Relaxed structures from a DFT study of interstitial H near the interface of amorphous HfO2 on amorphous In3GaZn2O8

They can include metastable forms and reference structures, such as a clean host or a free molecule. Learned potentials proposed many of the starting structures, and made any amorphous part.

A periodic cell (Ga10HHf40In30O160Zn20, net moment 1 μB), relaxed in r2SCAN:
261
Lattice="11 0 0 0 11 0 0 0 26.6804" pbc="T T T"
O 4.333 5.724 0.325
In 1.709 9.247 0.271
O 5.03 0.03 0.517
Ga 0.84 4.078 0.749
O 3.461 8.248 0.719
O 10.506 5.382 0.924
In 9.629 1.838 0.952
Zn 4.999 1.905 1.063
O 0.413 7.76 1.122
O 6.986 5.315 1.431
Zn 6.903 7.41 1.432
O 7.43 9.624 1.451
O 8.858 7.332 1.582
In 9.612 9.38 1.807
O 0.552 2.61 1.909
In 4.821 9.502 1.93
O 0.692 10.187 1.922
In 1.839 0.943 2.029
O 1.928 5.027 2.025
Zn 7.198 0.454 2.085
In 3.658 6.494 2.108
In 8.87 5.266 2.341
O 3.524 2.178 2.399
Ga 0.728 6.451 2.422
O 9.211 0.408 2.486
O 6.378 2.282 2.491
Zn 5.909 4.131 2.456
O 9.108 3.195 2.769
O 5.378 7.619 2.771
O 3.12 10.411 2.969
Zn 3.001 3.796 3.336
O 2.124 7.321 3.309
O 5.789 10.747 3.434
O 4.578 5.016 3.488
O 10.513 5.895 3.697
Zn 4.27 0.907 3.772
In 1.563 9.228 3.767
Zn 7.712 2.365 3.931
O 10.283 9.071 3.914
In 10.963 3.417 3.972
O 0.717 1.286 4.226
O 7.89 5.638 4.237
In 9.981 0.129 4.5
In 5.773 6.56 4.67
In 9.245 7.38 4.719
O 1.852 3.819 4.891
O 7.271 8.088 4.929
O 8.004 0.629 4.984
In 6.581 9.949 5.177
O 3.579 1.409 5.449
O 7.066 3.068 5.655
O 9.789 3.635 5.67
Ga 8.091 4.64 5.832
O 3.891 6.873 5.763
O 1.895 9.149 5.838
In 1.59 1.417 6.173
In 2.651 5.222 6.244
O 4.79 9.711 6.34
O 6.322 5.456 6.363
O 10.712 0.124 6.524
O 9.729 8.199 6.619
Ga 3.43 8.424 6.62
Ga 4.274 0.429 6.848
In 7.722 1.446 6.934
Zn 5.523 3.54 6.86
Zn 0.351 9.245 6.981
H 8.413 9.666 7.024
O 7.601 10.195 7.193
O 5.682 1.448 7.408
O 8.852 5.409 7.38
O 1.022 5.609 7.429
O 3.834 4.128 7.514
In 10.577 4.051 7.673
O 2.743 0.393 7.831
O 0.887 2.36 7.936
Ga 9.121 7.129 7.964
O 9.102 2.327 8.129
Zn 6.435 6.05 8.148
O 3.024 8.096 8.438
In 10.44 0.633 8.584
O 6.386 4.013 8.777
O 7.519 7.6 8.78
O 0.585 9.766 8.881
Zn 1.429 6.708 8.986
In 7.057 9.716 9.234
O 10.408 7.041 9.27
Zn 5.462 1.299 9.435
Zn 2.15 2.062 9.387
In 2.693 9.959 9.456
In 4.375 4.427 9.563
O 4.966 10.364 9.613
O 7.321 1.016 9.695
O 9.135 10.014 9.719
In 8.054 3.356 9.775
O 10.059 4.271 9.794
O 5.355 6.362 9.772
O 4.043 2.424 9.904
O 2.697 5.631 10.176
Ga 10.565 8.793 10.277
O 10.494 1.234 10.536
O 2.327 0.528 10.735
In 3.765 7.356 10.667
O 1.305 7.883 10.746
Ga 9.81 5.929 10.79
In 6.998 7.045 11.079
O 1.678 3.019 11.175
O 8.015 5.254 11.175
O 6.599 9.067 11.226
In 8.628 0.556 11.278
O 9.165 7.669 11.334
In 10.64 3.065 11.641
O 3.486 9.156 11.584
Ga 5.11 10.123 11.624
O 8.506 2.682 11.755
Zn 0.815 0.386 11.896
In 3.577 1.95 11.962
O 4.064 4.082 12.085
In 2.062 4.856 12.078
O 10.85 9.689 12.069
O 5.435 0.895 12.237
O 10.884 5.253 12.171
O 5.245 6.811 12.467
In 1.382 8.332 12.8
Zn 8.101 4.224 12.918
O 8.087 10.677 13.043
In 9.141 8.783 13.117
O 10.793 1.5 13.161
Ga 4.989 5.147 13.227
O 2.279 6.478 13.437
O 2.58 0.974 13.551
O 5.185 9.857 13.672
O 6.418 4.152 13.76
O 1.218 3.887 13.927
O 10.692 7.552 13.921
O 7.677 7.629 13.981
Zn 5.82 8.025 13.954
Hf 6.362 0.419 14.22
O 9.278 4.609 14.393
Hf 0.081 5.635 14.386
Zn 3.37 10.371 14.367
Zn 9.778 0.701 14.704
Hf 1.173 2.033 14.699
O 2.258 8.767 14.707
O 4.336 5.309 14.978
O 5.212 1.944 15.059
O 8.07 0.423 15.402
Hf 3.12 6.959 15.388
O 0.476 10.926 15.376
Zn 8.307 6.723 15.521
O 10.43 2.407 15.691
Hf 5.839 3.911 15.735
O 4.889 7.974 15.664
O 1.524 5.828 15.947
O 2.468 2.407 16.217
O 5.829 10.77 16.163
O 7.506 2.812 16.345
O 10.026 5.979 16.25
O 3.1 10.755 16.305
Hf 9.273 3.893 16.406
O 6.976 5.457 16.355
Hf 1.361 9.738 16.67
Hf 4.344 1.239 16.832
O 7.648 7.957 17.011
Hf 5.809 8.937 17.185
Hf 7.793 0.935 17.323
O 4.697 3.413 17.32
O 2.506 7.835 17.314
O 10.803 8.303 17.379
O 0.113 4.106 17.61
Hf 0.633 6.432 17.696
O 9.484 10.694 17.655
Hf 1.994 3.328 17.909
O 8.622 4.649 18.202
O 5.943 1.283 18.305
O 9.218 2.071 18.283
Hf 7.08 6.024 18.327
Hf 9.034 8.819 18.32
O 5.308 7.389 18.413
O 4.493 9.897 18.523
O 7.223 10.034 18.508
O 1.287 10.672 18.476
O 3.359 1.906 18.666
O 2.18 5.169 18.748
O 0.884 2.132 19.124
Hf 10.476 0.56 19.24
O 5.981 4.828 19.337
Hf 3.593 8.145 19.349
Hf 5.239 3.011 19.428
Hf 10.031 3.672 19.439
O 10.666 5.866 19.516
O 8.342 7.194 19.474
O 1.467 7.707 19.736
O 10.003 9.486 19.994
Hf 5.901 10.701 20.03
Hf 2.501 0.67 20.07
O 6.818 2.438 20.503
O 4.513 1.034 20.715
O 9.819 1.937 20.726
O 8.697 4.504 20.73
Hf 1.518 5.771 20.654
O 3.617 6.589 20.655
O 2.718 9.697 20.719
O 5.095 9.044 20.915
O 0.641 0.177 21.006
O 0.476 3.988 21.044
O 4.282 3.69 21.126
Hf 9.285 6.348 21.136
Hf 0.7 9.071 21.186
O 7.34 10.665 21.378
O 2.299 1.922 21.702
O 0.09 6.977 21.89
Hf 7.486 3.471 21.996
Hf 0.322 2.138 22.083
O 8.022 7.613 22.086
Hf 4.395 5.49 22.201
O 6.408 5.192 22.384
O 2.259 5.633 22.54
Hf 4.144 2.143 22.639
Hf 3.905 9.128 22.579
Hf 8.204 9.527 22.659
O 1.959 8.559 22.813
O 10.216 9.405 22.793
O 4.188 0.028 23.108
O 8.856 5.361 23.083
O 6.182 2.349 23.258
O 8.88 2.603 23.293
O 4.798 7.359 23.271
O 4.031 4.049 23.609
O 0.606 0.665 23.729
O 0.431 3.242 23.813
Hf 7.258 6.575 23.798
Hf 1.344 6.865 23.826
O 7.271 8.635 24.259
O 8.603 10.911 24.269
Hf 9.722 4.194 24.544
O 3.209 1.836 24.553
Hf 7.503 1.704 24.693
Hf 10.507 10.241 24.69
O 6.127 0.171 24.93
O 10.929 5.898 24.907
O 3.743 9.191 24.85
O 5.755 5.784 24.997
O 2.797 6.293 25.049
O 0.585 8.495 25.236
Hf 4.114 0.113 25.256
Hf 1.172 1.885 25.277
O 8.049 3.497 25.515
O 8.4 6.255 25.495
Hf 3.861 4.302 25.58
Hf 4.478 7.37 25.579
Hf 7.291 9.857 26.051
O 10.825 0.562 26.202
O 10.605 3.122 26.194
O 9.295 9.13 26.207
O 5.306 3.131 26.312
O 2.173 3.506 26.287
Zn 6.765 4.691 26.309
Hf 10.031 7.101 26.356
O 2.365 0.301 26.499
O 6.027 8.286 26.55
O 7.905 0.951 26.675

A periodic cell (Ga10HHf40In30O160Zn20, net moment 1 μB), relaxed in r2SCAN:
261
Lattice="11 0 0 0 11 0 0 0 26.6804" pbc="T T T"
In 1.696 9.258 0.249
O 4.329 5.758 0.31
O 5.036 0.032 0.493
Ga 0.808 4.096 0.73
O 3.458 8.287 0.69
In 9.598 1.849 0.947
O 10.468 5.394 0.913
Zn 5.019 1.884 1.076
O 0.395 7.773 1.098
O 6.997 5.337 1.407
Zn 6.898 7.425 1.38
O 7.386 9.672 1.448
O 8.84 7.359 1.583
In 9.583 9.409 1.788
O 0.547 2.612 1.892
In 4.833 9.541 1.94
O 0.669 10.213 1.876
In 1.849 0.953 1.979
O 1.906 5.062 1.973
In 3.598 6.539 2.062
Zn 7.191 0.449 2.236
Zn 5.876 4.132 2.346
O 3.536 2.167 2.409
In 8.852 5.267 2.356
Ga 0.689 6.463 2.403
O 9.192 0.423 2.479
O 6.385 2.296 2.509
O 5.35 7.632 2.683
O 9.103 3.207 2.802
O 3.104 10.424 2.929
Zn 3.012 3.821 3.265
O 2.074 7.364 3.269
O 4.587 5.042 3.415
O 5.768 10.74 3.517
O 10.466 5.936 3.674
In 1.503 9.274 3.708
Zn 4.217 0.88 3.829
O 10.244 9.123 3.889
Zn 7.642 2.489 3.999
In 0.009 3.341 3.954
O 0.697 1.239 4.24
O 7.841 5.598 4.294
In 9.898 0.162 4.516
In 5.701 6.597 4.523
In 9.229 7.416 4.653
O 1.859 3.93 4.774
O 7.268 8.133 4.78
O 7.961 0.784 4.982
In 6.628 9.979 5.294
O 3.509 1.341 5.514
O 3.787 6.904 5.57
O 9.867 3.594 5.66
O 7.002 3.251 5.786
Ga 8.28 4.603 5.823
O 1.841 9.314 5.768
In 1.535 1.098 6.22
In 2.598 5.264 6.182
O 4.746 9.666 6.309
H 6.945 7.062 6.418
O 10.631 0.029 6.516
O 6.433 6.236 6.49
Ga 3.346 8.433 6.499
O 9.873 7.904 6.568
Ga 4.249 0.349 6.9
In 7.64 1.41 7.017
Zn 5.442 3.429 6.961
Zn 0.294 9.155 6.964
O 7.46 10.318 7.2
O 5.567 1.502 7.43
O 3.952 4.413 7.484
O 8.827 5.266 7.463
O 1.037 5.494 7.485
In 10.627 3.938 7.715
O 2.736 0.255 7.909
O 0.883 2.217 7.924
Ga 9.178 7.004 7.976
O 9.105 2.321 8.1
O 2.863 8.053 8.245
Zn 6.379 5.99 8.376
In 10.329 0.551 8.572
O 6.336 4.055 8.797
O 7.589 7.511 8.826
O 0.499 9.727 8.854
Zn 1.5 6.707 8.968
In 7.042 9.614 9.096
O 10.454 6.989 9.309
Zn 2.143 1.878 9.357
Zn 5.417 1.252 9.461
In 2.644 9.746 9.525
In 4.29 4.452 9.602
O 4.989 10.327 9.606
O 7.296 1.206 9.692
O 9.059 10.011 9.739
In 8.034 3.341 9.766
O 10.062 4.224 9.822
O 3.994 2.423 9.864
O 5.285 6.383 9.954
O 2.637 5.636 10.258
Ga 10.527 8.781 10.265
O 10.442 1.182 10.526
O 2.334 0.42 10.741
O 1.378 8.03 10.712
Ga 9.82 5.891 10.804
In 7.037 7.062 11.117
In 8.53 0.54 11.248
O 1.669 2.935 11.202
O 8.021 5.242 11.184
In 3.748 7.178 11.172
O 6.681 9.093 11.202
O 9.203 7.647 11.359
In 10.615 3.009 11.605
O 3.562 9.147 11.646
Ga 5.168 10.105 11.585
O 8.5 2.667 11.78
Zn 0.783 0.374 11.854
In 3.567 1.899 11.931
O 4.071 4.062 12.087
In 2.034 4.763 12.131
O 10.824 9.684 12.081
O 5.447 0.881 12.221
O 10.882 5.222 12.2
O 5.397 6.767 12.606
In 1.363 8.352 12.8
Zn 8.065 4.186 12.918
In 9.159 8.8 13.124
O 8.102 10.703 13.066
O 10.831 1.497 13.16
O 2.591 6.579 13.198
Ga 4.992 5.087 13.275
O 2.617 0.98 13.573
O 5.237 9.857 13.698
O 6.407 4.081 13.806
O 10.734 7.503 13.893
O 1.239 3.917 13.98
O 7.742 7.664 14.041
Zn 5.893 8.052 14.031
Hf 6.373 0.434 14.23
Zn 3.399 10.358 14.339
O 9.211 4.586 14.422
Hf 10.989 5.586 14.394
Zn 9.778 0.709 14.672
Hf 1.189 2.014 14.701
O 2.259 8.762 14.688
O 4.315 5.284 15.008
O 5.199 1.933 15.097
O 8.082 0.449 15.411
Hf 3.151 6.984 15.36
O 0.482 10.928 15.377
Zn 8.295 6.707 15.568
O 10.437 2.412 15.673
O 4.903 7.976 15.696
Hf 5.819 3.898 15.781
O 1.499 5.912 15.848
O 2.467 2.373 16.234
O 5.863 10.774 16.189
O 10.007 5.957 16.263
O 3.12 10.721 16.289
O 7.485 2.813 16.386
Hf 9.265 3.858 16.435
O 6.938 5.467 16.38
Hf 1.371 9.736 16.67
Hf 4.34 1.207 16.854
O 7.651 7.961 17.032
Hf 5.822 8.951 17.215
Hf 7.792 0.928 17.332
O 2.519 7.832 17.299
O 4.651 3.416 17.351
O 10.81 8.298 17.372
O 0.145 4.115 17.594
Hf 0.653 6.427 17.667
O 9.486 10.696 17.66
Hf 2.029 3.325 17.914
O 9.247 2.092 18.247
O 8.627 4.657 18.212
O 5.945 1.286 18.321
Hf 7.078 6.03 18.346
Hf 9.049 8.818 18.327
O 5.317 7.404 18.439
O 4.493 9.919 18.526
O 7.232 10.037 18.529
O 1.295 10.676 18.47
O 3.364 1.885 18.677
O 2.192 5.191 18.722
O 0.9 2.143 19.123
Hf 10.49 0.573 19.228
O 5.98 4.827 19.344
Hf 5.236 3.01 19.442
Hf 10.053 3.688 19.434
Hf 3.596 8.16 19.355
O 10.68 5.88 19.501
O 8.35 7.2 19.479
O 1.479 7.726 19.733
O 10.009 9.495 19.996
Hf 5.908 10.722 20.043
Hf 2.504 0.679 20.089
O 6.828 2.452 20.5
Hf 1.526 5.788 20.641
O 4.52 1.056 20.727
O 9.828 1.949 20.703
O 8.717 4.512 20.729
O 3.62 6.6 20.654
O 2.722 9.71 20.725
O 5.099 9.064 20.918
O 0.64 0.189 21.004
O 0.487 4.002 21.035
O 4.274 3.707 21.129
Hf 9.293 6.36 21.135
Hf 0.703 9.082 21.187
O 7.348 10.698 21.381
O 2.295 1.936 21.71
O 0.096 6.989 21.88
Hf 7.485 3.498 21.988
Hf 0.314 2.151 22.08
O 8.026 7.628 22.073
Hf 4.393 5.508 22.208
O 6.406 5.218 22.367
O 2.254 5.647 22.533
Hf 4.143 2.166 22.645
Hf 3.904 9.147 22.581
Hf 8.213 9.541 22.645
O 1.96 8.568 22.812
O 10.225 9.415 22.788
O 4.174 0.05 23.102
O 8.849 5.385 23.077
O 6.182 2.376 23.246
O 8.896 2.621 23.263
O 4.803 7.378 23.265
O 4.031 4.067 23.614
O 0.603 0.684 23.721
O 0.433 3.262 23.807
Hf 7.246 6.607 23.787
Hf 1.336 6.877 23.82
O 7.272 8.667 24.239
O 8.608 10.931 24.243
Hf 9.72 4.212 24.528
O 3.212 1.861 24.558
Hf 7.519 1.714 24.664
Hf 10.5 10.26 24.685
O 3.737 9.209 24.832
O 6.12 0.204 24.905
O 10.917 5.915 24.905
O 5.744 5.8 24.98
O 2.79 6.31 25.039
Hf 4.109 0.13 25.245
O 0.569 8.511 25.222
Hf 1.164 1.903 25.27
O 8.036 3.52 25.474
O 8.378 6.283 25.485
Hf 3.849 4.323 25.586
Hf 4.474 7.393 25.568
Hf 7.274 9.904 26.05
O 10.82 0.583 26.192
O 10.584 3.135 26.186
O 9.276 9.159 26.205
O 2.155 3.525 26.279
Zn 6.772 4.72 26.279
Hf 10.01 7.121 26.349
O 5.285 3.183 26.378
O 2.361 0.32 26.485
O 6.035 8.304 26.511
O 7.909 0.979 26.63

A periodic cell (Ga10HHf40In30O160Zn20, net moment 1 μB), relaxed in r2SCAN:
261
Lattice="11 0 0 0 11 0 0 0 26.6804" pbc="T T T"
O 4.311 5.69 0.327
In 1.709 9.224 0.292
O 5.045 10.985 0.535
Ga 0.834 4.034 0.75
O 3.457 8.213 0.742
O 10.521 5.355 0.917
In 9.633 1.774 0.951
Zn 5.029 1.869 1.076
O 0.4 7.735 1.146
O 6.958 5.253 1.406
Zn 6.889 7.342 1.409
O 8.844 7.281 1.542
O 7.43 9.586 1.47
O 0.553 2.561 1.892
In 9.612 9.3 1.854
In 4.848 9.461 1.96
O 0.704 10.14 1.969
In 1.85 0.902 2.074
O 1.915 4.964 2.056
In 3.654 6.441 2.121
Zn 7.223 0.383 2.186
In 8.855 5.224 2.289
O 3.54 2.132 2.412
Ga 0.714 6.401 2.425
O 9.244 0.339 2.49
O 6.374 2.226 2.528
Zn 5.95 4.099 2.544
O 9.114 3.153 2.743
O 5.385 7.563 2.77
O 3.146 10.361 3
O 2.115 7.246 3.338
Zn 3.008 3.734 3.362
O 4.564 4.975 3.525
O 5.831 10.658 3.516
O 10.485 5.827 3.689
Zn 4.329 0.859 3.775
In 1.58 9.166 3.778
Zn 7.747 2.329 3.938
In 10.956 3.395 3.937
O 10.287 8.976 3.981
O 7.779 5.534 4.116
O 0.748 1.278 4.197
In 10.035 0.087 4.513
In 5.807 6.539 4.661
In 9.274 7.254 4.842
O 1.842 3.764 4.938
O 8.073 0.628 4.958
O 7.329 8.031 4.974
In 6.67 9.913 5.294
O 3.623 1.436 5.425
O 7.067 3.043 5.646
O 9.771 3.6 5.652
Ga 8.087 4.624 5.736
O 3.969 6.878 5.803
O 1.898 9.042 5.847
In 1.638 1.566 6.139
In 2.684 5.244 6.212
O 6.408 5.448 6.381
O 4.793 9.727 6.367
O 10.81 0.233 6.524
Ga 3.468 8.428 6.644
O 9.169 5.919 6.693
Ga 4.289 0.459 6.842
O 9.642 8.612 6.771
In 7.716 1.406 6.937
Zn 5.549 3.544 6.872
H 8.94 9.34 6.881
Zn 0.497 9.429 7.052
O 7.625 10.273 7.194
O 5.658 1.52 7.428
O 1.06 5.664 7.39
O 3.862 4.176 7.503
In 10.597 4.128 7.586
O 2.735 0.437 7.794
O 0.905 2.457 7.927
Ga 9.098 7.255 7.95
O 9.09 2.4 8.082
Zn 6.341 6.115 8.129
O 3.014 8.151 8.46
In 10.435 0.736 8.57
O 6.402 4.098 8.781
O 7.498 7.589 8.762
O 0.614 9.874 8.946
Zn 1.418 6.75 8.963
O 10.409 7.136 9.206
In 7.073 9.78 9.151
Zn 5.459 1.361 9.436
Zn 2.13 2.147 9.397
In 2.737 10.055 9.45
O 9.945 4.432 9.623
In 4.374 4.473 9.559
O 4.969 10.438 9.601
O 7.325 1.143 9.725
O 9.134 10.084 9.726
In 8.044 3.356 9.773
O 5.314 6.429 9.761
O 4.032 2.481 9.912
O 2.679 5.66 10.149
Ga 10.566 8.857 10.273
O 10.479 1.322 10.53
In 3.709 7.409 10.644
O 2.325 0.606 10.737
Ga 9.774 5.986 10.747
O 1.28 7.879 10.763
In 6.962 7.09 11.068
O 1.638 3.076 11.163
O 7.986 5.311 11.187
O 6.606 9.118 11.157
In 8.627 0.6 11.282
O 9.159 7.718 11.292
O 3.479 9.22 11.552
Ga 5.122 10.163 11.601
In 10.629 3.103 11.72
O 8.523 2.747 11.769
Zn 0.802 0.421 11.867
In 3.574 1.991 11.97
O 4.033 4.122 12.089
In 2.038 4.907 12.05
O 10.845 5.277 12.117
O 10.841 9.727 12.066
O 5.431 0.93 12.239
O 5.211 6.848 12.46
In 1.351 8.358 12.806
Zn 8.069 4.296 12.912
O 8.067 10.7 13.03
In 9.115 8.807 13.093
O 10.778 1.489 13.166
Ga 4.966 5.183 13.228
O 2.23 6.491 13.443
O 2.575 1.005 13.553
O 5.177 9.876 13.653
O 6.389 4.175 13.753
O 1.16 3.893 13.891
O 10.657 7.573 13.908
O 7.658 7.643 13.961
Zn 5.8 8.046 13.953
Hf 6.352 0.433 14.218
O 9.268 4.628 14.382
Hf 0.063 5.659 14.38
Zn 3.36 10.394 14.358
Zn 9.77 0.7 14.718
Hf 1.158 2.043 14.701
O 2.249 8.785 14.697
O 4.317 5.33 14.982
O 5.2 1.956 15.056
O 8.06 0.415 15.403
Hf 3.1 6.975 15.39
O 0.474 10.943 15.383
Zn 8.291 6.742 15.51
O 10.409 2.416 15.685
Hf 5.825 3.92 15.731
O 4.872 7.991 15.661
O 1.504 5.835 15.938
O 2.454 2.426 16.211
O 10.013 5.993 16.243
O 5.815 10.777 16.158
O 7.494 2.816 16.335
O 6.974 5.461 16.346
O 3.091 10.766 16.302
Hf 9.257 3.906 16.397
Hf 1.355 9.746 16.676
Hf 4.337 1.248 16.832
O 7.637 7.963 17.007
Hf 5.796 8.944 17.186
Hf 7.782 0.939 17.324
O 4.689 3.416 17.318
O 2.49 7.839 17.304
O 10.794 8.308 17.38
O 0.101 4.109 17.603
Hf 0.622 6.435 17.696
O 9.474 10.694 17.655
Hf 1.981 3.328 17.912
O 8.613 4.652 18.195
O 5.932 1.284 18.303
O 9.202 2.07 18.284
Hf 7.072 6.025 18.323
Hf 9.024 8.819 18.321
O 5.299 7.388 18.407
O 4.482 9.895 18.526
O 7.212 10.036 18.509
O 1.279 10.672 18.478
O 3.348 1.905 18.666
O 2.17 5.17 18.742
O 0.869 2.131 19.12
Hf 10.464 0.558 19.244
O 5.974 4.827 19.332
Hf 5.234 3.011 19.431
Hf 10.021 3.668 19.434
Hf 3.591 8.14 19.363
O 10.657 5.862 19.513
O 8.334 7.191 19.472
O 1.464 7.703 19.736
O 9.996 9.483 19.993
Hf 5.891 10.693 20.035
Hf 2.491 0.665 20.074
O 6.809 2.429 20.504
O 4.502 1.021 20.718
O 9.808 1.932 20.725
O 8.681 4.495 20.719
Hf 1.509 5.763 20.654
O 3.612 6.577 20.658
O 2.706 9.693 20.725
O 5.079 9.03 20.911
O 0.629 0.172 21.007
O 0.465 3.981 21.042
O 4.272 3.677 21.127
Hf 9.276 6.335 21.137
Hf 0.691 9.063 21.189
O 7.323 10.642 21.389
O 2.289 1.911 21.708
O 0.084 6.963 21.887
Hf 7.488 3.455 22.002
Hf 0.308 2.127 22.089
O 8.012 7.591 22.092
Hf 4.388 5.474 22.206
O 6.4 5.169 22.392
O 2.252 5.617 22.538
Hf 4.139 2.123 22.645
Hf 3.897 9.112 22.589
Hf 8.194 9.506 22.67
O 1.95 8.546 22.817
O 10.209 9.379 22.795
O 4.185 0.008 23.118
O 8.849 5.331 23.076
O 6.181 2.325 23.254
O 8.887 2.577 23.289
O 4.789 7.342 23.274
O 4.022 4.026 23.609
O 0.592 0.644 23.732
O 0.433 3.223 23.819
Hf 7.254 6.551 23.808
Hf 1.34 6.846 23.828
O 7.269 8.612 24.269
O 8.604 10.888 24.27
Hf 9.718 4.171 24.547
O 3.202 1.809 24.56
Hf 7.503 1.673 24.691
Hf 10.503 10.21 24.697
O 6.125 0.146 24.937
O 10.928 5.874 24.9
O 3.738 9.169 24.863
O 5.746 5.762 25.003
O 2.791 6.27 25.047
Hf 4.115 0.089 25.274
Hf 1.168 1.853 25.281
O 0.586 8.466 25.25
O 8.037 3.472 25.501
O 8.409 6.227 25.486
Hf 3.849 4.27 25.581
Hf 4.468 7.345 25.593
Hf 7.289 9.838 26.075
O 10.838 0.517 26.212
O 10.59 3.082 26.192
O 9.291 9.105 26.212
O 5.286 3.081 26.301
O 2.161 3.483 26.281
Zn 6.726 4.624 26.3
Hf 10.031 7.084 26.347
O 2.372 0.271 26.52
O 6.022 8.257 26.557
O 7.908 0.92 26.672
